Relaxed surfaces of ZnP2 (P21/c)

Miller indices refer to the conventional cell with roughly a = 8.8 Å, b = 7.3 Å, c = 7.5 Å, beta = 102.4°. A slab's termination, or an adsorbate's site, needn't be the most stable one. Unless it was free, the lattice is the bulk crystal's, which may come from another functional.

A (21-1) slab (48 P and 24 Zn atoms), relaxed in r2SCAN+rVV10:
72
Lattice="10.4238 0 0 -0.9688 12.5204 0 0 0 24.9459" pbc="T T F"
P 2.054 6.716 6.794
P 2.141 2.695 7.012
P 3.542 1.043 7.328
Zn 3.089 4.765 7.373
Zn 3.033 8.627 7.586
Zn 0.789 12.253 8.167
P 0.892 6.69 8.62
P 1.388 10.039 8.575
P 10.274 0.89 8.72
P -0.225 8.575 8.67
P 1.008 2.72 8.898
P 4.864 4.678 8.897
P 4.978 8.738 8.871
P 6.022 10.676 8.923
P 6.063 2.858 8.951
Zn 5.961 6.667 9.177
P 4.414 1.435 9.323
Zn -0.104 4.698 9.257
Zn 4.334 11.937 10.088
P 2.5 10.396 10.475
Zn 2.738 2.531 10.588
Zn 2.24 6.616 10.639
P 3.62 8.532 10.616
Zn 8.912 8.633 10.606
P 7.489 10.491 10.555
Zn 9.5 0.143 10.75
P 7.634 6.657 10.736
P 3.691 4.74 10.772
P 8.742 4.791 10.957
Zn 6.894 3.229 11.166
P 7.789 1.256 12.068
P 5.29 4.627 12.307
P 5.235 12.251 12.335
P 6.364 10.383 12.417
Zn 1.191 10.451 12.408
P -0.162 12.391 12.439
P 6.329 6.567 12.506
Zn 4.976 8.507 12.538
P -0.196 8.575 12.528
P 1.846 1.811 12.639
P 0.932 6.707 12.611
P 9.771 5.181 12.877
Zn 0.242 3.209 13.78
P 8.818 1.647 13.989
P 3.445 1.698 14.174
Zn 8.06 6.295 14.196
P 8.957 12.301 14.21
Zn 7.679 10.325 14.34
P 2.548 10.426 14.33
Zn 3.928 12.342 14.307
Zn 4.398 3.906 14.358
P 9.102 8.467 14.391
P 3.667 8.562 14.471
Zn 1.833 7.02 14.858
P 2.722 5.003 15.623
Zn 7.24 1.739 15.689
Zn 0.206 12.29 15.769
P 2.272 1.76 16.049
P 1.073 3.58 15.995
P 6.128 3.717 16.048
P 0.145 8.282 16.023
P 1.189 10.22 16.075
P 7.286 5.547 16.226
P 6.392 10.383 16.276
P 5.275 12.268 16.326
P 4.78 8.918 16.371
Zn 5.378 6.705 16.779
Zn 3.135 10.33 17.36
Zn 4.047 1.673 17.573
P 3.594 5.395 17.617
P 4.995 3.743 17.934
P 4.114 12.242 18.152

A (10-1) slab (32 P and 16 Zn atoms), relaxed in r2SCAN+rVV10:
48
Lattice="7.2344 0 0 0 10.2646 0 0 0 24.4897" pbc="T T F"
P 3.192 5.112 6.777
P 1.736 2.046 6.887
P 3.682 8.91 7.393
P 7.189 8.957 7.37
Zn 1.058 5.388 7.509
Zn 5.372 2.115 7.602
P 3.37 3.18 7.795
P 5.38 10.028 7.801
P 0.167 3.169 7.922
Zn 1.859 10.244 7.942
Zn 4.29 6.718 8.006
P 6.719 6.981 8.135
P 0.532 3.171 10.106
Zn 2.918 3.302 10.129
P 1.846 0.034 10.28
Zn 5.434 0.078 10.305
P 7.119 6.969 10.32
P 3.738 6.987 10.367
P 0.141 1.199 10.993
P 3.506 1.188 11.088
Zn 1.792 8.11 11.075
P 5.45 8.145 11.058
Zn 6.521 4.827 11.171
P 4.122 4.989 11.223
P 3.113 1.16 13.267
Zn 0.714 1.323 13.318
P 3.729 4.962 13.402
P 1.784 8.269 13.432
Zn 5.442 8.305 13.414
P 7.093 4.951 13.497
P 3.496 9.427 14.122
Zn 1.8 6.072 14.185
P 5.388 6.115 14.209
P 0.116 9.445 14.169
Zn 4.316 2.848 14.361
P 6.702 2.978 14.383
P 0.515 9.433 16.355
Zn 5.375 6.171 16.548
Zn 2.944 9.697 16.484
P 7.068 2.98 16.568
P 3.864 2.97 16.695
P 1.854 6.386 16.689
Zn 1.862 4.034 16.887
Zn 6.176 0.762 16.981
P 0.045 7.457 17.12
P 3.553 7.505 17.097
P 5.498 4.104 17.603
P 4.043 1.038 17.713

A (21-3) slab (80 P and 40 Zn atoms), relaxed in r2SCAN+rVV10:
120
Lattice="12.5578 0 0 -3.3085 16.6013 0 0 0 24.984" pbc="T T F"
P 2.399 5.891 6.945
P 6.497 14.975 6.965
P 5.834 6.556 7.183
P -1.547 12.344 7.257
P 6.492 4.449 7.446
P 8.729 4.628 7.543
P 9.288 6.742 7.608
P 1.386 15.201 7.61
Zn 0.61 12.999 7.801
Zn -2.348 14.445 7.802
P 3.908 6.657 8.208
P 11.476 0.999 8.28
Zn 0.594 5.818 8.305
Zn 5.878 13.295 8.256
Zn 5.042 16.217 8.295
P 8.18 15.402 8.368
P -0.514 15.846 8.476
P 7.289 9.906 8.627
P 11.152 7.046 8.723
Zn 7.337 7.606 8.653
P 2.809 1.314 8.805
Zn 3.559 8.842 8.959
Zn -0.843 9.288 9.011
P 2.806 16.172 8.981
P -1.826 11.391 9.223
P 9.642 1.27 9.451
P 5.731 3.813 9.523
Zn 9.326 3.6 9.573
P 1.52 11.846 9.627
Zn 4.973 1.596 9.689
Zn 0.686 1.686 9.651
P 1.47 9.644 9.69
P 5.428 10.01 9.667
P 0.533 4.058 9.944
P 5.246 12.152 10.105
Zn 8.625 10.97 10.221
Zn 4.106 5.371 10.286
P -0.382 12.294 10.649
Zn -0.644 14.674 10.653
Zn 7.788 14.882 10.671
P 7.427 4.292 10.794
P 11.128 4.447 10.823
P 7.317 6.482 10.782
P 11.1 6.622 10.912
P 3.052 15.146 10.93
Zn 3.175 12.807 10.963
P 7.139 12.666 11.116
P 1.972 5.092 11.256
P 9.843 0.178 11.366
P -2.666 15.234 11.74
P 0.603 0.821 11.847
P 5.397 6.748 11.779
Zn 0.679 6.979 11.944
Zn 5.213 9.093 11.86
P 1.287 9.23 11.85
P 1.145 15.532 11.887
P 4.42 1.113 12.04
Zn 9.123 7.274 12.018
P 8.935 9.611 12.194
Zn 4.472 16.411 12.361
Zn -0.194 10.962 12.623
P 11.209 1.16 12.79
P 3.166 9.658 12.944
Zn 11.02 3.497 12.966
Zn 6.907 3.792 13.04
P 6.299 1.541 13.134
Zn 2.373 1.678 13.124
P 6.983 9.95 13.137
P 3.132 11.841 13.097
P 2.189 4.023 13.205
P 6.944 12.138 13.244
P 10.301 10.593 13.618
P 5.614 5.679 13.728
P -2.861 14.707 13.868
Zn 1.102 14.566 14.021
P 9.044 4.149 14.072
P 1.226 12.227 14.054
P 0.269 4.29 14.202
P 9.015 6.324 14.161
P 0.159 6.479 14.19
Zn 9.047 12.49 14.313
Zn 4.922 12.698 14.331
P 4.66 15.078 14.335
Zn 3.48 5.4 14.698
Zn 8.211 16.402 14.763
P -0.969 15.22 14.879
P 7.053 6.713 15.04
P 2.158 0.761 15.317
P 6.116 1.127 15.294
Zn 6.9 9.085 15.333
Zn 2.613 9.175 15.295
Zn 10.818 7.171 15.411
P 2.757 15.527 15.357
P 1.855 6.958 15.461
P 10.502 9.501 15.533
P 6.103 15.981 15.761
Zn 8.429 1.483 15.973
Zn 4.027 1.929 16.025
P 1.471 11.2 16.003
P 4.777 9.457 16.179
Zn 0.249 3.165 16.331
P 8.992 3.725 16.261
P 0.297 0.865 16.357
P 4.791 11.527 16.508
P 8.655 11.97 16.616
Zn 6.992 4.953 16.679
P 8.668 9.772 16.704
Zn -0.765 11.155 16.689
Zn -1.6 14.078 16.728
P 3.678 4.114 16.776
Zn 6.625 12.927 17.182
Zn 3.667 14.373 17.183
P 10.855 4.029 17.376
P -1.143 6.143 17.441
P 2.892 12.171 17.374
P 1.094 6.322 17.538
P 5.824 15.028 17.727
P 1.752 4.215 17.802
P 5.187 4.88 18.039
P -2.219 12.397 18.019

A (011) slab (32 P and 16 Zn atoms), relaxed in r2SCAN+rVV10:
48
Lattice="8.7867 0 0 1.6026 10.2999 0 0 0 23.6588" pbc="T T F"
P 6.893 1.71 6.855
P 7.837 6.764 7.128
P 9.197 5 7.201
Zn 8.256 0.011 7.58
P 5.131 0.637 7.633
Zn 3.974 5.845 8.148
Zn 7.852 3.279 8.305
P 8.865 8.328 8.398
P 6.078 6.452 8.558
Zn 3.438 1.696 8.772
P 1.897 5.322 8.837
P 1.392 0.42 9.005
P 7.407 9.697 9.345
P 6.617 4.721 9.761
P 8.877 1.907 9.993
P 2.841 3.64 10.01
Zn 9.66 7.002 10.122
Zn 5.721 8.251 10.137
P 3.763 9.449 10.664
Zn 7.098 0.651 10.917
Zn 4.806 4.184 11.222
P 7.953 5.765 11.163
P 1.458 2.783 11.482
P 2.265 8.112 11.579
P 6.522 7.132 12.08
P 5.726 2.161 12.177
Zn 2.378 0.759 12.437
P 9.621 9.478 12.496
Zn 8.873 4.293 12.742
P 5.024 5.795 12.995
Zn 3.066 6.992 13.522
Zn 7.914 8.242 13.536
P 4.343 1.304 13.649
P 7.094 3.037 13.666
P 0.567 0.223 13.898
P 1.38 5.547 14.314
P 5.792 4.524 14.654
P 6.89 9.921 14.822
Zn 3.746 3.248 14.886
P 2.708 8.792 15.101
P 8.708 6.916 15.261
Zn 8.119 1.665 15.354
Zn 4.813 9.398 15.511
P 2.053 4.307 16.026
Zn 7.715 4.933 16.078
P 9.736 8.48 16.531
P 8.376 10.244 16.458
P 9.078 3.234 16.803

A (212) slab (80 P and 40 Zn atoms), relaxed in r2SCAN+rVV10:
120
Lattice="12.7157 0 0 5.5365 15.33 0 0 0 25.0839" pbc="T T F"
P 10.576 14.256 6.612
P 11.16 4.29 6.795
P 14.554 10.119 6.948
P 13.738 12.072 6.867
P 7.619 6.299 7.13
P 11.863 2.279 7.419
P 5.478 6.484 7.407
Zn 11.51 12.382 7.478
Zn 9.039 4.524 7.591
Zn 8.6 14.584 7.705
Zn 1.302 3.195 7.89
P 14.13 5.491 7.895
P 4.921 2.094 7.96
P 16.363 10.262 8.01
P 7.606 9.643 8.059
P 5.954 0.169 8.187
Zn 5.415 8.72 8.165
P 8.615 7.81 8.282
P 2.855 1.517 8.398
P 11.997 5.528 8.419
Zn 8.204 0.099 8.519
P 14.623 13.272 8.473
Zn 10.94 7.556 8.556
Zn 16.787 12.415 8.66
P 7.706 13.182 9.35
P 5.067 5.548 9.375
P 10.993 11.173 9.377
P 8.25 3.444 9.473
P 11.421 2.12 9.568
Zn 5.902 3.37 9.627
Zn 8.625 11.016 9.616
Zn 2.706 5.96 9.749
P 12.024 9.274 9.737
Zn 14.427 9.906 9.721
P 9.309 1.579 9.889
P 5.607 13.52 9.947
Zn 11.486 4.337 10.435
P 14.142 12.192 10.382
Zn 11.139 14.659 10.389
P 2.327 1.068 10.516
Zn 12.715 0.514 10.628
Zn 8.349 6.896 10.607
P 5.058 8.708 10.589
P 15.64 8.203 10.78
P 8.811 14.432 10.79
P 6.038 6.797 10.859
P 12.001 12.472 10.85
P 9.184 4.721 10.99
P 5.53 2.677 11.819
P 2.302 4.726 11.759
P 8.314 10.281 11.79
P 5.121 12.393 11.791
P 11.518 8.952 11.889
Zn 3.212 2.597 12.05
P 9.376 8.404 12.111
Zn 5.994 10.209 12.113
P 6.419 0.719 12.177
Zn 8.726 1.367 12.196
P 12.883 4.969 12.214
Zn 15.501 12.792 12.243
Zn 11.573 11.171 12.841
P 8.654 3.664 12.87
Zn 12.811 7.266 12.888
P 15.119 7.914 12.907
P 12.161 0.229 12.973
Zn 5.61 6.036 13.033
Zn 8.365 13.755 12.971
P 15.556 15.011 13.195
P 6.52 3.908 13.325
P 3.292 5.956 13.265
P 9.238 11.57 13.293
P 6.044 13.682 13.294
P 12.354 3.912 14.094
P 2.784 1.837 14.225
P 15.073 11.491 14.234
P 5.897 0.43 14.304
P 5.547 9.531 14.294
Zn 13.189 1.737 14.476
Zn 8.823 8.119 14.456
P 9.3 15.255 14.495
Zn 10.051 4.296 14.649
P 6.495 7.565 14.568
Zn 15.935 9.304 14.695
P 12.932 11.772 14.702
P 8.752 10.443 15.137
P 12.228 7.055 15.195
Zn 6.116 2.674 15.335
P 15.05 14.689 15.347
Zn 12.647 14.057 15.363
Zn 2.92 5.263 15.457
P 10.116 6.513 15.516
Zn 5.733 12.947 15.468
P 13.287 5.189 15.611
P 3.754 3.085 15.709
P 6.652 10.781 15.734
P 16.081 12.79 15.707
Zn 10.287 11.548 16.424
Zn 10.597 1.077 16.528
Zn 13.333 8.534 16.565
P 12.451 10.691 16.611
P 9.541 3.105 16.665
P 5.966 7.116 16.686
P 12.923 0.823 16.802
P 15.584 8.464 16.897
Zn 8.944 15.243 16.919
P 6.752 14.321 17.025
P 3.901 6.539 17.124
P 10.711 13.701 17.074
P 7.407 3.142 17.189
Zn 7.52 5.438 17.194
Zn 5.759 9.379 17.379
Zn 12.498 4.109 17.492
Zn 15.564 11.581 17.606
P 3.343 2.149 17.677
P 9.674 6.354 17.665
P 1.203 2.334 17.954
P 12.52 13.844 18.136
P 13.336 11.891 18.217
P 10.377 4.343 18.289
P 3.783 9.707 18.472

A (111) slab (48 P and 24 Zn atoms), relaxed in r2SCAN+rVV10:
72
Lattice="10.4238 0 0 3.6699 10.7738 0 0 0 26.219" pbc="T T F"
P 3.867 6.396 7.242
P 7.222 4.749 7.578
P 8.672 6.428 7.646
P 3.678 2.674 7.768
Zn 13.048 8.134 7.804
P 7.351 0.731 8.148
P 7.704 10.179 8.138
Zn 2.553 4.704 8.211
Zn 8.3 2.862 8.337
Zn 6.998 7.981 8.312
P 2.636 1.028 8.486
P 12.079 9.779 8.984
P 5.089 6.855 9.054
P 6.194 5.003 9.511
P 11.204 4.928 9.725
P 9.574 6.423 9.658
P 10.063 3.064 9.833
Zn 4.89 3.102 9.879
P 6.203 1.177 9.97
Zn 0.954 1.18 10.09
Zn 10.402 8.532 10.207
P 8.623 10.181 10.164
P 13.714 10.044 10.449
Zn 4.235 7.876 10.962
Zn 7.933 5.482 11.107
P 8.913 3.371 11.687
P 3.521 3.253 11.817
Zn 7.49 1.493 11.917
Zn 1.738 4.878 11.917
P 2.29 1.444 11.986
Zn 7.33 10.335 12.127
P 12.521 10.402 12.254
P 2.574 7.001 12.446
P 11.405 8.53 12.394
P 6.039 8.399 12.451
P 7.076 6.538 13.017
P 10.484 3.751 13.202
P 6.154 1.759 13.825
P 1.097 1.89 13.768
P 4.561 3.288 13.773
P 8.708 10.661 13.965
Zn 13.899 10.728 14.092
P 4.846 8.845 14.233
Zn 5.397 5.411 14.302
Zn 10.069 8.796 14.302
P 3.615 7.036 14.402
P 8.646 6.918 14.532
Zn 9.626 4.807 15.112
Zn 2.901 2.413 15.257
P 3.845 0.245 15.77
Zn 7.157 1.757 16.012
P 8.936 0.109 16.055
Zn 6.181 9.109 16.129
P 11.356 9.112 16.249
Zn 12.669 7.187 16.34
P 7.496 7.225 16.386
P 6.356 5.361 16.494
P 7.985 3.866 16.561
P 11.365 5.286 16.708
P 5.48 0.51 17.235
P 2.047 3.434 17.165
P 4.499 9.261 17.733
Zn 10.561 2.308 17.907
Zn 9.259 7.427 17.882
Zn 4.583 5.585 18.008
P 9.855 0.11 18.081
P 10.209 9.558 18.071
Zn 4.511 2.155 18.415
P 3.457 7.615 18.451
P 8.887 3.861 18.573
P 10.338 5.54 18.641
P 3.269 3.893 18.977

A (31-1) slab (64 P and 32 Zn atoms), relaxed in r2SCAN+rVV10:
96
Lattice="10.4238 0 0 4.4342 16.6982 0 0 0 26.5593" pbc="T T F"
P 7.122 2.755 7.046
Zn 7.928 4.895 7.336
P 6.306 6.522 7.868
Zn 8.098 0.911 7.994
P 11.556 15.536 8.026
P 11.015 7.035 8.165
P 4.858 5.004 8.457
P 9.935 5.139 8.555
P 12.978 14.012 8.732
P 5.911 3.119 8.767
Zn 10.959 3.204 9.318
Zn 9.393 8.265 9.357
P 9.866 1.211 9.475
P 7.389 7.108 9.723
Zn 4.92 1.303 9.835
P 2.056 7.191 9.81
Zn 11.183 12.959 9.84
P 10.455 15.995 9.88
P 5.088 16.154 9.93
Zn 3.055 9.298 10.028
P 9.268 14.182 10.099
Zn 3.515 5.416 10.302
P 8.592 5.374 10.318
P 13.857 14.843 10.583
P 11.821 10.866 10.676
P 2.218 3.543 10.817
Zn 7.257 3.49 10.803
P 5.996 11.532 10.888
P 10.254 9.402 11.236
P 8.706 1.685 11.306
P 4.976 9.619 11.303
P 3.337 1.783 11.463
Zn 12.175 16.188 11.574
Zn 6.184 7.62 11.657
P 11.383 7.556 11.687
Zn 4.335 13.038 11.753
Zn 1.488 0.302 12.001
Zn 9.979 5.746 12.202
P 4.79 5.838 12.189
Zn 8.543 13.9 12.259
P 12.914 11.603 12.463
P 7.49 11.747 12.503
P 11.353 3.859 12.58
P 5.933 4.037 12.678
P 10.313 1.924 12.817
Zn 8.817 9.911 13.043
P 3.65 9.85 13.056
P 4.353 2.594 13.255
P 6.835 15.276 13.304
Zn 2.371 7.959 13.516
P 7.538 8.02 13.503
P 11.299 15.946 13.742
P 5.255 13.833 13.881
P 10.259 14.011 13.979
P 3.698 6.123 14.056
P 8.698 6.267 14.096
Zn 2.645 3.97 14.301
P 6.398 12.032 14.37
Zn 11.633 12.124 14.357
Zn 5.266 0.87 14.558
Zn 6.853 4.832 14.806
Zn 5.004 10.249 14.903
P 10.228 10.314 14.873
Zn 9.437 1.682 14.985
P 7.851 16.087 15.096
P 6.212 8.251 15.257
P 11.358 8.468 15.323
P 12.906 16.185 15.253
P 5.192 6.338 15.671
P 8.97 14.327 15.743
Zn 3.931 14.38 15.757
P 9.791 7.004 15.884
P 7.755 3.027 15.976
P 13.02 12.496 16.241
Zn 7.673 12.454 16.257
P 1.92 3.688 16.46
Zn 8.133 8.572 16.532
P 6.1 1.716 16.629
P 0.733 1.875 16.679
Zn 10.428 4.911 16.719
P 9.132 10.679 16.75
Zn 6.268 16.567 16.724
P 3.799 10.762 16.836
P 11.745 16.659 17.084
Zn 12.219 9.605 17.203
Zn 10.653 14.666 17.242
P 8.633 3.858 17.827
P 5.277 14.751 17.792
P 11.677 12.731 18.004
P 6.33 12.866 18.102
P 10.596 10.835 18.394
P 10.056 2.334 18.533
Zn 9.08 0.26 18.565
P 4.882 11.348 18.691
Zn 13.684 12.975 19.223
P 4.066 15.115 19.514

A (010) slab (32 P and 16 Zn atoms), relaxed in r2SCAN+rVV10:
48
Lattice="7.5046 0 0 -1.8764 8.584 0 0 0 28.1932" pbc="T T F"
P 3.031 6.411 6.742
P -1.115 6.533 6.826
P 4.742 5.153 7.355
Zn 0.95 5.639 7.499
P 2.822 7.799 8.431
P -0.968 7.831 8.604
Zn 2.84 0.392 8.98
Zn 6.514 0.413 9.051
Zn 4.687 5.182 9.697
P 0.964 5.352 9.936
P 2.773 6.556 10.302
P -0.88 6.482 10.365
P 2.864 2.02 10.642
P 6.502 2.101 10.611
P 4.663 3.246 11.029
Zn 0.952 3.381 11.172
Zn -0.926 7.87 12.244
P 6.577 0.656 12.259
Zn 2.825 7.868 12.271
P 2.822 0.652 12.366
Zn 4.701 3.361 13.417
P 0.918 3.226 13.57
P 6.615 2.02 13.976
P 2.759 2.086 14.013
P 2.869 6.498 14.181
P -0.987 6.564 14.217
P 4.71 5.358 14.624
Zn 0.927 5.223 14.777
P 2.806 7.932 15.827
Zn 2.803 0.716 15.923
Zn 6.554 0.714 15.949
P -0.948 7.928 15.935
Zn 4.676 5.203 17.021
P 0.965 5.338 17.164
P -0.874 6.483 17.583
P 2.764 6.564 17.551
P 6.508 2.102 17.828
P 2.855 2.028 17.891
P 4.664 3.232 18.257
Zn 0.941 3.402 18.497
Zn -0.886 8.171 19.142
Zn 2.788 8.192 19.213
P 6.596 0.753 19.589
P 2.807 0.785 19.762
Zn 4.679 2.945 20.694
P 0.886 3.431 20.838
P 6.744 2.051 21.367
P 2.597 2.173 21.451
